Relaxed structures from a DFT study of a free-standing (101) film of 3 cation layers cut from rutile (P42/mnm) GeO2; bare

They can include metastable forms, forms that only their symmetry keeps from distorting, and reference structures, such as a clean host or a free molecule. Many lattices were held, and may come from another functional. Learned potentials proposed many of the starting structures, and made any amorphous part.

A film (6 Ge and 12 O atoms), relaxed in r2SCAN+rVV10:
18
Lattice="4.4042 0 0 0 5.2593 0 0 0 20.6" pbc="T T F"
O 3.662 1.397 7
O 2.939 4.026 7
Ge 2.569 0.241 7.871
Ge 4.032 2.871 7.871
O 1.409 1.427 8.572
O 0.788 4.057 8.572
O 3.188 0.114 9.585
O 3.413 2.744 9.585
Ge 2.2 1.531 10.3
Ge 4.402 4.16 10.3
O 0.986 0.318 11.015
O 1.212 2.948 11.015
O 2.99 1.635 12.028
O 3.611 4.265 12.028
Ge 0.366 0.193 12.729
Ge 1.831 2.822 12.729
O 0.737 1.667 13.6
O 1.46 4.297 13.599

A film (6 Ge and 12 O atoms), relaxed in r2SCAN+rVV10:
18
Lattice="4.4042 0 0 0 5.2593 0 0 0 20.9" pbc="T T F"
O 2.816 1.541 6.98
O 3.046 4.171 7.133
Ge 2.375 0.229 8.077
Ge 2.376 2.853 8.076
O 1.122 4.172 8.686
O 1.375 1.542 8.984
O 3.362 0.245 9.656
O 3.362 2.84 9.656
Ge 0.116 4.173 10.249
Ge 2.319 1.543 10.652
O 1.16 0.21 11.244
O 1.16 2.875 11.244
O 3.577 4.172 11.917
O 3.324 1.542 12.215
Ge 0.174 0.224 12.824
Ge 0.174 2.859 12.824
O 0.844 1.541 13.768
O 0.615 4.171 13.92
